Relaxed crystal structures

SrGaGe2 (P-3m1), relaxed in r2SCAN+rVV10:
{"group": "P-3m1", "cell": {"a": 4.184, "c": 12.487}, "sites": [["Sr", "2c", 0, 0, 0.2017], ["Ga", "2d", "1/3", "2/3", 0.42], ["Ge", "2d", "1/3", "2/3", 0.0387], ["Ge", "2d", "1/3", "2/3", 0.6355]]}

Ba2Ga3Ge (Fmmm), relaxed in r2SCAN+rVV10:
{"group": "Fmmm", "cell": {"a": 8.716, "b": 10.183, "c": 15.073}, "sites": [["Ba", "8f", 0.25, 0.25, 0.25], ["Ba", "8h", 0, 0.2405, 0], ["Ga", "8i", 0, 0, 0.3347], ["Ga", "16n", 0.2468, 0, 0.4171], ["Ge", "8i", 0, 0, 0.1674]]}

Ba2Ga3Ge (P-6m2), relaxed in r2SCAN+rVV10:
{"group": "P-6m2", "cell": {"a": 4.347, "c": 10.218}, "sites": [["Ba", "2g", 0, 0, 0.248], ["Ga", "1c", "1/3", "2/3", 0], ["Ga", "1e", "2/3", "1/3", 0], ["Ga", "1d", "1/3", "2/3", 0.5], ["Ge", "1f", "2/3", "1/3", 0.5]]}

Ba2Ga3Ge (Pmm2), relaxed in r2SCAN+rVV10:
{"group": "Pmm2", "cell": {"a": 13.093, "b": 5.082, "c": 7.538}, "sites": [["Ba", "1b", 0, 0.5, 0.6667], ["Ba", "2f", 0.3318, 0.5, 0.6761], ["Ba", "2f", 0.1651, 0.5, 0.167], ["Ba", "1d", 0.5, 0.5, 0.1763], ["Ga", "1a", 0, 0, 0.0042], ["Ga", "2e", 0.1684, 0, 0.5019], ["Ga", "2e", 0.3346, 0, 0.0074], ["Ga", "1c", 0.5, 0, 0.5054], ["Ga", "2e", 0.3329, 0, 0.3389], ["Ga", "1c", 0.5, 0, 0.8357], ["Ge", "1a", 0, 0, 0.3397], ["Ge", "2e", 0.1655, 0, 0.8373]]}

Co2Ga2Ge (P-3m1), relaxed in r2SCAN+rVV10:
{"group": "P-3m1", "cell": {"a": 3.94, "c": 4.895}, "sites": [["Co", "2d", "1/3", "2/3", 0.1372], ["Ga", "2d", "1/3", "2/3", 0.6334], ["Ge", "1a", 0, 0, 0]]}

La3Ga4Ge4 (P2/m), relaxed in r2SCAN+rVV10:
{"group": "P2/m", "cell": {"a": 4.482, "b": 4.188, "c": 13.726, "beta": 98.52}, "sites": [["La", "1a", 0, 0, 0], ["La", "2n", 0.1405, 0.5, 0.2825], ["Ga", "2m", 0.3309, 0, 0.8211], ["Ga", "2n", 0.2684, 0.5, 0.5411], ["Ge", "2m", 0.3565, 0, 0.6444], ["Ge", "2n", 0.4761, 0.5, 0.0908]]}

La3Ga4Ge4 (Immm), relaxed in r2SCAN+rVV10:
{"group": "Immm", "cell": {"a": 4.429, "b": 4.162, "c": 26.616}, "sites": [["La", "2a", 0, 0, 0], ["La", "4j", 0.5, 0, 0.3566], ["Ga", "4j", 0.5, 0, 0.0961], ["Ga", "4i", 0, 0, 0.2474], ["Ge", "4j", 0.5, 0, 0.1911], ["Ge", "4i", 0, 0, 0.4524]]}

Co3Ga2Ge2 (Immm), relaxed in r2SCAN+rVV10:
{"group": "Immm", "cell": {"a": 3.935, "b": 4.043, "c": 11.317}, "sites": [["Co", "2a", 0, 0, 0], ["Co", "4i", 0, 0, 0.2399], ["Ga", "4j", 0.5, 0, 0.3833], ["Ge", "4j", 0.5, 0, 0.1242]]}

Co3Ga2Ge2 (R-3m), relaxed in r2SCAN+rVV10:
{"group": "R-3m", "cell": {"a": 3.967, "c": 19.419}, "sites": [["Co", "3a", 0, 0, 0], ["Co", "6c", 0, 0, 0.2585], ["Ga", "6c", 0, 0, 0.1323], ["Ge", "6c", 0, 0, 0.3836]]}
